Relaxed structures from a DFT study of interstitial H in amorphous In-Ga-Zn oxide (In:Ga:Zn = 5:1:6)

They can include metastable forms and reference structures, such as a clean host or a free molecule. Learned potentials proposed many of the starting structures, and made any amorphous part.

A periodic cell (Ga6HIn30O90Zn36, charge -1), relaxed in r2SCAN:
163
Lattice="12.6607 0 0 0 12.6607 0 0 0 12.6607" pbc="T T T"
O 10.049 3.93 0.105
Zn 0.432 7.006 0.14
O 8.78 11.22 0.14
O 7.341 0.815 0.183
Zn 2.525 2.229 0.194
O 2.112 11.985 0.228
O 5.598 6.966 0.27
O 2.765 4.174 0.486
Zn 5.816 2.077 0.633
O 6.83 3.738 0.6
In 3.725 6.036 0.56
O 11.202 7.652 0.649
In 2.481 9.876 0.591
In 6.377 11.461 0.763
O 6.733 9.41 0.924
In 11.634 0.097 1.33
O 3.172 7.909 1.345
In 6.743 5.634 1.394
O 11.568 10.511 1.525
O 4.35 10.551 1.519
O 11.872 2.274 1.572
O 8.528 6.871 1.567
Zn 5.031 8.612 1.627
Ga 10.302 3.268 1.829
Zn 9.599 10.688 1.846
O 0.695 6.6 2.033
Zn 8.137 0.838 2.059
O 2.374 1.765 2.075
Zn 2.353 12.445 2.18
O 4.712 5.167 2.273
Zn 7.644 8.424 2.383
O 9.872 12.589 2.409
O 5.444 2.401 2.56
O 8.818 2.539 2.562
Zn 11.634 7.648 2.557
O 1.911 10.031 2.571
O 6.552 12.435 2.675
In 3.481 3.505 2.755
O 0.393 12.53 2.829
O 10.832 4.657 2.922
Zn 0.091 5.023 2.925
Zn 9.357 5.935 3.235
O 5.888 7.771 3.191
In 2.102 7.852 3.211
O 8.532 9.907 3.25
In 0.539 1.994 3.342
Zn 7.201 3.293 3.269
O 7.466 5.215 3.353
In 0.091 10.441 3.423
Zn 4.04 10.456 3.521
O 1.523 3.884 3.602
Zn 4.848 6.259 3.896
O 3.434 12.299 3.873
In 5.096 0.915 3.979
O 10.348 7.459 4.005
O 0.185 8.353 4.008
O 2.93 6.113 4.144
Zn 7.398 11.302 4.126
O 11.314 2.045 4.439
In 10.373 0.159 4.469
O 3.56 8.816 4.546
O 11.001 10.737 4.549
O 5.738 10.545 4.746
O 8.357 0.216 4.78
O 3.969 2.711 4.799
Zn 10.663 3.82 4.928
Zn 5.79 8.621 4.988
O 12.493 5.159 5.087
In 9.461 9.152 5.052
O 1.091 1.222 5.236
O 7.058 2.826 5.178
Ga 1.724 5.309 5.232
Zn 7.641 6.07 5.17
O 9.357 5.2 5.433
O 7.683 7.996 5.439
O 1.176 10.635 5.449
Zn 2.245 12.311 5.467
In 11.912 7.068 5.641
Zn 5.411 3.682 5.668
O 5.691 5.641 5.663
O 5.831 0.487 6.013
Ga 7.569 1.295 6.011
Zn 2.417 2.346 6.06
O 1.379 7.091 6.281
In 2.429 9.07 6.269
Zn 12.172 1.498 6.454
O 11.086 8.728 6.543
O 8.533 10.53 6.468
In 12.005 10.674 6.515
Zn 5.413 11.261 6.51
O 11.025 12.571 6.522
O 2.075 4.178 6.658
O 10.898 3.149 6.941
O 3.11 0.738 7.004
O 5.419 8.272 7.038
O 3.643 10.67 7.141
Zn 9.692 5.053 7.294
Ga 5.331 6.473 7.275
Zn 7.4 9.116 7.262
Zn 4.886 1.372 7.508
O 5.262 3.32 7.635
O 8.326 1.133 7.676
In 12.645 4.096 7.717
O 11.365 5.976 7.692
O 0.673 2.136 7.949
In 9.278 11.903 7.895
O 0.742 11.314 8.139
Zn 3.4 4.173 8.153
O 3.79 6.063 8.199
Zn 1.804 6.762 8.193
O 8.631 7.989 8.226
O 6.189 10.587 8.24
O 8.515 4.055 8.442
O 2.526 8.547 8.374
O 10.833 10.514 8.506
In 2.743 12.008 8.549
In 10.643 8.359 8.641
In 9.879 2.416 8.73
Ga 6.705 3.941 8.708
O 6.368 5.801 8.713
In 4.501 9.346 8.795
O 1.137 5.214 9.129
Ga 11.967 11.896 9.13
O 10.726 0.515 9.197
O 4.934 0.577 9.273
O 12.605 7.971 9.347
Zn 1.586 2.048 9.577
O 11.398 3.735 9.736
O 3.152 3.269 9.83
In 7.847 6.967 9.798
In 6.414 11.909 9.837
In 11.896 5.893 9.938
Zn 4.58 6.5 10.017
In 1.31 9.374 10.013
O 8.457 11.66 9.995
O 5.644 8.107 10.11
O 3.145 10.469 10.136
O 2.195 0.365 10.273
O 6.422 3.167 10.321
O 10.158 6.916 10.287
Zn 4.731 2.224 10.464
O 0.024 11.167 10.716
O 9.295 2.172 10.807
In 1.93 4.535 11.126
O 3.18 6.215 11.207
H 11.857 10.814 11.162
O 8.246 8.451 11.334
Zn 9.362 10.014 11.345
O 0.953 2.439 11.534
O 7.972 5.699 11.464
Zn 3.679 12.281 11.539
Zn 0.793 0.183 11.646
In 9.132 0.274 11.597
O 5.435 11.384 11.563
In 11.503 2.859 11.681
In 8.09 3.638 11.657
O 0.136 5.424 11.779
Zn 6.379 8.489 11.902
O 11.391 0.617 12.004
O 0.979 8.871 12.123
O 4.25 1.509 12.225
In 9.479 6.927 12.341
Zn 11.554 9.422 12.541

A periodic cell (Ga6HIn30O90Zn36, charge -1), relaxed in HSE06:
163
Lattice="12.6607 0 0 0 12.6607 0 0 0 12.6607" pbc="T T T"
O 10.062 3.802 0.077
Zn 0.413 7.041 0.131
O 7.315 0.836 0.227
Zn 2.521 2.301 0.206
O 8.658 11.21 0.183
O 2.218 11.975 0.23
O 5.595 6.917 0.281
O 2.675 4.227 0.385
O 6.858 3.761 0.608
In 3.716 6.02 0.552
O 11.192 7.685 0.636
In 2.493 9.868 0.598
Zn 5.824 2.111 0.668
In 6.409 11.415 0.775
O 6.705 9.359 0.938
In 11.613 0.093 1.337
O 3.158 7.882 1.341
In 6.738 5.627 1.422
O 4.354 10.507 1.528
O 11.565 10.518 1.529
O 11.898 2.228 1.631
O 8.529 6.854 1.56
Zn 5.016 8.573 1.641
Ga 10.325 3.221 1.813
Zn 9.594 10.682 1.833
O 0.669 6.615 2.026
Zn 8.139 0.818 2.089
O 2.4 1.791 2.083
Zn 2.378 12.467 2.171
O 4.659 5.119 2.264
Zn 7.638 8.401 2.392
O 9.872 12.565 2.439
Zn 11.625 7.667 2.549
O 5.463 2.395 2.606
O 8.839 2.519 2.573
O 1.895 10.009 2.559
O 6.541 12.409 2.676
In 3.492 3.468 2.846
O 0.42 12.519 2.791
O 10.84 4.629 2.887
Zn 0.101 5.014 2.898
Zn 9.378 5.911 3.232
O 5.877 7.732 3.205
In 2.081 7.849 3.2
Zn 7.245 3.286 3.301
O 8.54 9.882 3.254
In 0.541 1.97 3.354
O 7.463 5.212 3.353
In 0.094 10.451 3.416
Zn 4.041 10.444 3.521
O 1.516 3.863 3.612
Zn 4.81 6.233 3.888
O 3.451 12.296 3.867
In 5.113 0.893 3.986
O 10.35 7.46 4.008
O 0.182 8.37 4.002
O 2.894 6.113 4.141
Zn 7.4 11.279 4.112
In 10.367 0.137 4.485
O 11.324 2.007 4.472
O 3.537 8.806 4.533
O 11.017 10.728 4.557
O 5.742 10.528 4.749
O 8.355 0.196 4.778
O 3.976 2.688 4.836
Zn 10.69 3.813 4.905
O 12.479 5.188 5.042
Zn 5.805 8.61 4.984
In 9.471 9.15 5.053
O 1.102 1.202 5.235
O 7.071 2.813 5.2
Ga 1.697 5.303 5.232
Zn 7.637 6.069 5.161
O 9.355 5.181 5.398
O 7.7 7.995 5.442
O 1.171 10.634 5.477
Zn 2.263 12.303 5.46
In 11.92 7.084 5.621
Zn 5.428 3.668 5.691
O 5.68 5.636 5.656
O 5.829 0.481 6.009
Ga 7.569 1.271 6.004
Zn 2.401 2.329 6.094
O 1.365 7.093 6.264
In 2.424 9.061 6.25
Zn 12.166 1.487 6.454
O 8.564 10.523 6.485
In 12.006 10.658 6.526
Zn 5.412 11.252 6.505
O 11.043 12.54 6.522
O 11.095 8.723 6.552
O 2.048 4.175 6.656
O 10.903 3.143 6.942
O 3.119 0.718 7.032
O 5.426 8.271 7.027
O 3.638 10.66 7.117
Zn 9.707 5.03 7.254
Ga 5.329 6.477 7.261
Zn 7.415 9.113 7.261
Zn 4.897 1.36 7.528
O 8.34 1.103 7.652
O 5.249 3.33 7.65
O 11.374 5.942 7.694
In 12.628 4.066 7.754
O 0.691 2.126 7.949
In 9.298 11.905 7.901
Zn 3.39 4.183 8.144
O 3.798 6.065 8.191
Zn 1.787 6.768 8.17
O 8.648 8.004 8.237
O 6.172 10.582 8.244
O 0.729 11.232 8.22
O 2.532 8.541 8.336
O 8.49 4.04 8.374
O 10.828 10.519 8.527
In 2.72 11.953 8.526
In 9.831 2.408 8.699
Ga 6.696 3.975 8.707
O 6.387 5.835 8.687
In 10.651 8.379 8.652
In 4.497 9.329 8.774
O 10.758 0.551 9.147
O 1.116 5.225 9.113
Ga 11.946 11.892 9.161
O 5.08 0.661 9.305
O 12.613 7.99 9.327
Zn 1.615 2.04 9.579
O 11.382 3.719 9.731
O 3.119 3.31 9.845
In 7.856 6.991 9.792
In 6.43 11.887 9.832
In 11.865 5.89 9.925
Zn 4.604 6.498 9.999
In 1.313 9.38 9.984
O 8.464 11.678 10.013
O 5.644 8.117 10.099
O 3.144 10.437 10.09
O 2.363 0.385 10.222
O 10.181 6.968 10.287
O 6.379 3.313 10.352
Zn 4.745 2.279 10.473
O 9.174 2.167 10.725
O 0.027 11.346 10.797
In 1.934 4.629 11.073
O 3.207 6.267 11.199
O 8.228 8.47 11.321
Zn 9.33 10.069 11.349
H 11.878 11.083 11.297
O 8.042 5.719 11.432
O 0.873 2.245 11.546
Zn 0.998 0.213 11.635
In 11.424 2.72 11.593
O 5.474 11.398 11.575
Zn 3.778 12.355 11.561
In 9.015 0.307 11.653
In 8.091 3.67 11.65
O 0.155 5.486 11.729
Zn 6.368 8.45 11.909
O 11.098 0.626 12.09
O 0.999 8.918 12.094
O 4.257 1.584 12.241
In 9.464 7.008 12.334
Zn 11.55 9.457 12.505

A periodic cell (Ga6HIn30O90Zn36, charge -1), relaxed in r2SCAN:
163
Lattice="12.6607 0 0 0 12.6607 0 0 0 12.6607" pbc="T T T"
O 7.792 0.153 0.074
O 10.038 3.545 0.124
Zn 0.341 6.892 0.147
O 5.684 6.863 0.226
Zn 2.51 2.083 0.265
O 2.087 12.115 0.255
O 2.919 4.067 0.516
In 3.765 5.987 0.536
In 2.563 9.811 0.499
O 11.173 7.862 0.578
Zn 5.594 2.306 0.737
O 6.977 3.611 0.721
O 6.852 9.389 0.734
In 6.25 11.409 0.748
In 11.737 0.093 1.308
O 3.25 7.841 1.339
In 6.782 5.578 1.455
O 4.464 10.472 1.524
O 11.7 10.567 1.536
O 8.559 6.835 1.601
Zn 5.107 8.561 1.577
Zn 9.681 10.642 1.58
O 11.952 2.248 1.674
Zn 8.191 0.774 1.877
Ga 10.303 3.122 1.899
O 0.635 6.507 2.027
O 2.402 1.777 2.167
Zn 2.361 12.427 2.155
O 4.724 5.204 2.322
Zn 7.685 8.437 2.295
O 9.908 12.506 2.307
Zn 11.593 7.696 2.457
O 1.968 10.06 2.453
O 5.43 2.461 2.643
O 6.529 12.514 2.597
O 8.858 2.358 2.693
In 3.473 3.528 2.777
O 0.424 12.542 2.892
O 10.767 4.536 2.996
Zn 12.64 5.009 2.987
In 2.11 7.829 3.134
O 5.98 7.768 3.147
O 8.577 9.957 3.081
Zn 7.258 3.227 3.295
Zn 9.388 5.901 3.34
O 7.501 5.151 3.379
In 0.147 10.441 3.362
In 0.574 1.931 3.458
Zn 4.069 10.457 3.488
O 1.485 3.851 3.629
O 0.197 8.355 3.841
O 3.504 12.315 3.753
Zn 4.787 6.363 3.921
In 5.113 0.946 4.043
O 10.386 7.471 3.992
Zn 7.366 11.311 3.965
O 2.879 6.112 4.237
O 3.591 8.782 4.347
In 10.33 0.111 4.412
O 11.001 10.728 4.488
O 11.342 1.96 4.572
O 5.801 10.599 4.81
O 8.334 0.092 4.852
O 3.953 2.737 4.858
Zn 5.823 8.666 4.944
In 9.511 9.202 4.928
Zn 10.509 3.679 5.056
Ga 1.738 5.042 5.14
O 12.547 5.291 5.092
O 7.001 2.77 5.184
Zn 7.568 6.025 5.178
Zn 2.21 12.149 5.245
O 1.128 10.516 5.29
O 1.176 1.118 5.358
O 9.286 5.131 5.447
O 7.712 7.983 5.394
In 12.161 7.254 5.532
Zn 5.413 3.748 5.699
O 5.637 5.729 5.697
Ga 7.541 1.248 6.026
O 5.771 0.53 6.119
Zn 2.525 2.22 6.171
In 2.806 9.045 6.306
In 12.103 10.694 6.425
O 3.364 11.11 6.437
O 1.43 7.444 6.469
O 11.18 8.782 6.536
O 10.974 12.472 6.547
Zn 12.156 1.377 6.573
O 8.679 10.344 6.586
Zn 5.306 11.264 6.586
O 1.999 4.092 6.694
O 4.924 8.374 6.724
O 10.819 3.122 7.018
Zn 7.788 8.705 7.207
Zn 9.62 5.402 7.298
Ga 5.112 6.659 7.253
O 3.118 1.066 7.63
O 8.438 1.134 7.612
Zn 4.963 1.529 7.668
O 5.2 3.6 7.654
In 12.603 3.999 7.798
O 11.47 5.922 7.817
O 9 7.271 7.938
In 9.299 11.859 7.872
O 0.477 2.034 8.111
Zn 3.311 4.314 8.205
O 0.477 11.141 8.219
O 3.603 6.248 8.264
Zn 1.64 6.81 8.277
In 2.718 11.665 8.344
In 10.937 8.056 8.523
O 8.389 4.335 8.566
O 2.767 9.405 8.573
O 4.999 11.27 8.611
In 9.705 2.53 8.751
Ga 6.539 4.189 8.816
O 6.205 6.133 8.769
O 6.84 9.112 8.807
H 7.284 9.922 9.108
O 10.484 10.03 9.145
Zn 1.989 1.77 9.236
O 1.138 5.079 9.206
O 5.829 1.485 9.344
O 10.597 0.112 9.393
O 0.268 7.785 9.364
Ga 11.787 11.38 9.46
In 8.147 6.63 9.7
In 4.69 9.397 9.687
O 3.191 3.237 9.807
O 8.197 11.472 9.784
O 11.254 3.655 9.882
In 6.341 12.322 9.91
O 2.314 0.039 10.135
In 11.921 5.715 10.072
Zn 4.576 6.695 10.059
In 1.375 9.306 10.249
O 10.382 7.031 10.388
O 8.868 1.954 10.585
Zn 4.833 2.543 10.636
O 6.241 3.888 10.583
Zn 9.112 9.872 10.638
O 0.026 10.874 10.974
In 1.997 4.381 11.149
O 8.17 8.28 11.114
O 3.191 6.125 11.205
O 3.131 10.053 11.163
In 9.45 0.063 11.326
Zn 0.812 0.052 11.477
O 1.121 2.315 11.543
O 8.274 5.612 11.513
O 5.399 11.464 11.503
Zn 3.603 12.193 11.586
In 8.137 3.559 11.658
In 11.766 2.881 11.823
Zn 6.351 8.332 11.775
O 0.126 5.162 11.916
O 11.515 0.678 11.989
O 4.326 1.519 12.241
O 9.894 10.717 12.216
O 0.924 8.66 12.261
In 9.477 7.077 12.382
Zn 11.819 9.709 12.461

A periodic cell (Ga6HIn30O90Zn36, charge -1), relaxed in HSE06:
163
Lattice="12.6607 0 0 0 12.6607 0 0 0 12.6607" pbc="T T T"
O 7.827 0.109 0.081
O 10.058 3.523 0.114
Zn 0.333 6.9 0.151
O 5.684 6.852 0.247
Zn 2.503 2.1 0.272
O 2.096 12.119 0.252
O 2.905 4.081 0.544
In 2.577 9.809 0.502
In 3.77 5.981 0.551
O 11.155 7.866 0.564
O 6.966 3.643 0.697
O 6.843 9.389 0.734
Zn 5.573 2.35 0.751
In 6.253 11.402 0.751
In 11.723 0.103 1.323
O 3.247 7.83 1.347
In 6.775 5.578 1.479
O 4.47 10.461 1.528
O 11.698 10.583 1.534
O 8.55 6.829 1.578
Zn 5.104 8.553 1.591
Zn 9.683 10.655 1.573
O 11.946 2.232 1.7
Zn 8.194 0.761 1.88
Ga 10.31 3.12 1.893
O 0.617 6.521 2.032
O 2.399 1.784 2.178
Zn 2.354 12.431 2.154
O 4.715 5.194 2.337
Zn 7.682 8.43 2.29
O 9.913 12.506 2.327
Zn 11.59 7.707 2.442
O 1.964 10.072 2.437
O 6.516 12.513 2.588
O 8.842 2.372 2.651
O 5.432 2.467 2.66
In 3.461 3.526 2.789
O 0.424 12.548 2.884
O 10.769 4.529 2.99
Zn 12.643 5.014 2.988
In 2.105 7.84 3.128
O 8.574 9.954 3.078
O 5.975 7.769 3.165
Zn 7.271 3.232 3.321
Zn 9.402 5.897 3.346
O 7.509 5.16 3.382
In 0.15 10.458 3.35
In 0.565 1.927 3.463
Zn 4.071 10.459 3.49
O 1.475 3.842 3.641
O 0.202 8.382 3.815
O 3.508 12.32 3.756
Zn 4.765 6.366 3.93
In 5.095 0.955 4.036
O 10.387 7.489 3.978
Zn 7.359 11.317 3.958
O 2.853 6.125 4.237
O 3.567 8.789 4.345
In 10.325 0.097 4.427
O 11.002 10.726 4.483
O 11.328 1.943 4.575
O 8.332 0.102 4.844
O 5.8 10.6 4.815
O 3.95 2.74 4.86
In 9.516 9.206 4.914
Zn 5.846 8.673 4.963
Zn 10.501 3.668 5.064
Ga 1.728 5.04 5.139
O 12.555 5.341 5.074
O 7.019 2.786 5.208
Zn 7.564 6.033 5.181
Zn 2.198 12.15 5.237
O 1.107 10.534 5.276
O 1.171 1.127 5.35
O 9.289 5.136 5.444
O 7.73 7.992 5.406
In 12.194 7.298 5.496
Zn 5.413 3.743 5.711
O 5.632 5.731 5.704
Ga 7.539 1.247 6.022
O 5.767 0.544 6.101
Zn 2.508 2.228 6.179
In 2.815 9.046 6.305
In 12.095 10.686 6.416
O 3.338 11.104 6.445
O 1.428 7.482 6.478
O 11.197 8.771 6.535
O 10.976 12.459 6.546
Zn 12.153 1.371 6.575
O 8.724 10.353 6.58
Zn 5.276 11.284 6.576
O 1.987 4.103 6.696
O 4.906 8.36 6.717
O 10.824 3.117 7.029
Zn 7.845 8.719 7.222
Zn 9.641 5.406 7.289
Ga 5.114 6.656 7.262
O 3.115 1.055 7.625
O 8.449 1.131 7.601
Zn 4.957 1.526 7.674
O 5.199 3.597 7.664
In 12.593 3.981 7.843
O 11.479 5.899 7.855
O 9.024 7.265 7.949
In 9.306 11.867 7.873
O 0.491 2.033 8.101
Zn 3.299 4.319 8.215
O 0.463 11.151 8.196
O 3.608 6.249 8.271
Zn 1.628 6.804 8.271
In 2.695 11.658 8.345
O 8.389 4.327 8.536
In 10.964 8.039 8.522
O 2.753 9.421 8.582
O 4.98 11.262 8.615
In 9.677 2.551 8.741
Ga 6.545 4.199 8.808
O 6.221 6.131 8.761
O 6.845 9.139 8.789
H 7.283 9.947 9.09
O 10.487 9.995 9.14
Zn 1.998 1.764 9.237
O 1.137 5.076 9.214
O 5.82 1.446 9.346
O 10.594 0.066 9.404
O 0.281 7.789 9.374
Ga 11.783 11.338 9.448
In 8.163 6.627 9.691
In 4.673 9.39 9.658
O 3.183 3.24 9.816
O 8.185 11.47 9.767
O 11.26 3.648 9.871
In 6.327 12.29 9.905
O 2.305 0.03 10.13
In 11.919 5.71 10.081
Zn 4.559 6.703 10.064
In 1.39 9.29 10.272
O 10.401 7.038 10.389
O 8.907 1.96 10.592
Zn 4.839 2.54 10.619
O 6.273 3.858 10.565
Zn 9.11 9.864 10.625
O 0.034 10.85 10.954
O 8.17 8.261 11.104
In 1.991 4.382 11.161
O 3.209 6.093 11.227
O 3.141 10.036 11.174
In 9.455 0.049 11.317
Zn 0.81 0.016 11.48
O 8.325 5.592 11.47
O 5.399 11.503 11.526
O 1.108 2.342 11.553
Zn 3.599 12.205 11.587
In 8.147 3.555 11.661
In 11.751 2.85 11.789
Zn 6.36 8.318 11.787
O 0.133 5.183 11.903
O 11.524 0.662 12.001
O 4.321 1.557 12.246
O 9.898 10.711 12.198
O 0.934 8.668 12.275
In 9.474 7.07 12.369
Zn 11.82 9.712 12.463

A periodic cell (Ga6In30O90Zn36), relaxed in r2SCAN:
162
Lattice="12.6607 0 0 0 12.6607 0 0 0 12.6607" pbc="T T T"
O 7.712 0.321 0.041
O 10.043 3.772 0.073
Zn 0.282 6.954 0.16
O 2.211 11.982 0.166
Zn 2.5 2.203 0.284
O 5.743 7.17 0.308
In 2.666 9.775 0.405
O 6.873 3.832 0.53
In 3.827 6.04 0.481
O 2.885 4.158 0.574
O 11.164 7.904 0.621
Zn 5.618 2.429 0.74
In 6.238 11.54 0.745
O 7.505 9.868 0.967
In 11.564 0.064 1.265
O 3.184 7.81 1.323
In 6.791 5.684 1.512
O 8.517 6.944 1.539
O 4.593 10.325 1.461
Zn 9.441 10.625 1.502
O 11.841 2.27 1.582
O 11.547 10.546 1.566
Ga 10.24 3.224 1.842
Zn 5.011 8.465 1.759
Zn 8.125 0.844 1.868
O 0.551 6.529 2.03
O 2.383 1.798 2.146
Zn 2.291 12.439 2.063
O 4.761 5.327 2.275
O 9.766 12.485 2.293
O 1.974 10.063 2.387
O 8.747 2.484 2.548
Zn 11.491 7.755 2.5
Zn 7.769 8.489 2.503
O 5.418 2.597 2.636
O 6.447 12.597 2.601
In 3.392 3.659 2.768
O 0.372 12.546 2.763
O 10.707 4.565 3.015
Zn 12.574 5.026 2.973
In 2.015 7.79 3.09
O 6.048 7.802 3.222
In 0.108 10.441 3.303
In 0.482 1.926 3.39
Zn 7.242 3.307 3.37
O 7.514 5.23 3.424
O 8.573 9.984 3.365
Zn 4.01 10.426 3.436
Zn 9.377 5.922 3.473
O 1.373 3.833 3.61
O 3.462 12.296 3.646
In 5.009 1.004 3.942
Zn 4.719 6.444 3.937
O 0.146 8.368 3.855
Zn 7.301 11.362 3.956
O 2.825 5.987 4.09
O 10.309 7.524 4.064
O 3.575 8.686 4.284
In 10.276 0.088 4.4
O 11.254 1.958 4.471
O 10.999 10.737 4.524
O 5.712 10.598 4.734
O 8.279 0.14 4.832
O 3.872 2.762 4.794
Zn 5.848 8.707 5.046
Zn 10.506 3.708 5.101
Ga 1.648 5.064 5.12
O 12.461 5.304 5.089
In 9.431 9.215 5.135
Zn 2.163 12.149 5.137
O 7.03 2.893 5.247
O 1.109 10.49 5.249
O 1.1 1.089 5.3
Zn 7.522 6.034 5.275
O 9.274 5.184 5.538
Zn 5.336 3.756 5.631
In 12.092 7.265 5.555
O 7.608 7.974 5.642
O 5.54 5.753 5.655
O 5.72 0.605 6.011
Ga 7.507 1.304 6.003
Zn 2.45 2.198 6.11
In 2.697 9.087 6.198
O 1.445 7.358 6.375
In 12.079 10.731 6.403
O 3.324 11.158 6.353
Zn 5.258 11.363 6.46
O 10.898 12.485 6.542
Zn 12.132 1.355 6.578
O 1.923 4.07 6.643
O 11.149 8.808 6.587
O 8.492 10.351 6.742
O 4.797 8.415 6.813
O 10.882 3.03 6.976
Ga 5.044 6.657 7.231
Zn 9.519 5.5 7.419
Zn 7.588 8.807 7.484
O 3.094 1.117 7.604
O 8.374 1.145 7.604
Zn 4.96 1.484 7.648
O 5.175 3.513 7.573
In 12.571 3.98 7.819
O 11.407 5.929 7.852
In 9.264 11.898 7.893
O 0.494 2.016 8.113
Zn 3.262 4.213 8.076
O 8.947 7.378 8.118
O 0.45 11.359 8.125
Zn 1.662 6.771 8.218
In 2.615 11.755 8.235
O 3.597 6.144 8.257
O 2.631 9.511 8.433
O 8.439 4.158 8.458
O 5.045 11.285 8.459
Ga 6.637 4.051 8.602
O 6.227 5.967 8.562
In 10.924 8.107 8.6
In 9.769 2.451 8.726
O 6.49 8.648 9.143
O 10.53 10.153 9.086
O 1.132 5.077 9.189
O 5.832 1.438 9.341
Zn 1.974 1.793 9.27
O 0.326 7.808 9.255
In 4.578 9.37 9.267
O 10.594 0.248 9.364
Ga 11.809 11.516 9.434
In 7.747 6.981 9.75
O 3.202 3.277 9.785
O 8.243 11.587 9.825
O 11.287 3.649 9.877
In 6.326 12.224 9.855
Zn 4.784 5.587 9.995
O 2.381 0.036 10.126
In 11.921 5.717 10.055
In 1.404 9.259 10.239
O 6.069 4.049 10.384
O 10.594 7.177 10.511
O 8.851 2.071 10.591
Zn 4.837 2.513 10.575
Zn 9.188 10.014 10.599
O 0.096 10.904 10.892
O 3.356 9.504 11.033
In 1.985 4.419 11.13
O 3.387 6.031 11.139
O 8.337 8.44 11.216
In 9.404 0.177 11.313
O 8.195 5.761 11.363
Zn 0.857 0.04 11.487
O 1.156 2.347 11.529
O 5.356 11.498 11.512
In 8.158 3.718 11.576
Zn 3.693 12.435 11.584
In 11.774 2.906 11.85
O 11.561 0.714 11.95
O 0.165 5.214 11.908
O 9.986 10.903 12.143
O 4.326 1.631 12.25
In 9.568 7.019 12.344
O 0.906 8.73 12.264
Zn 6.887 8.557 12.383
Zn 11.809 9.777 12.463
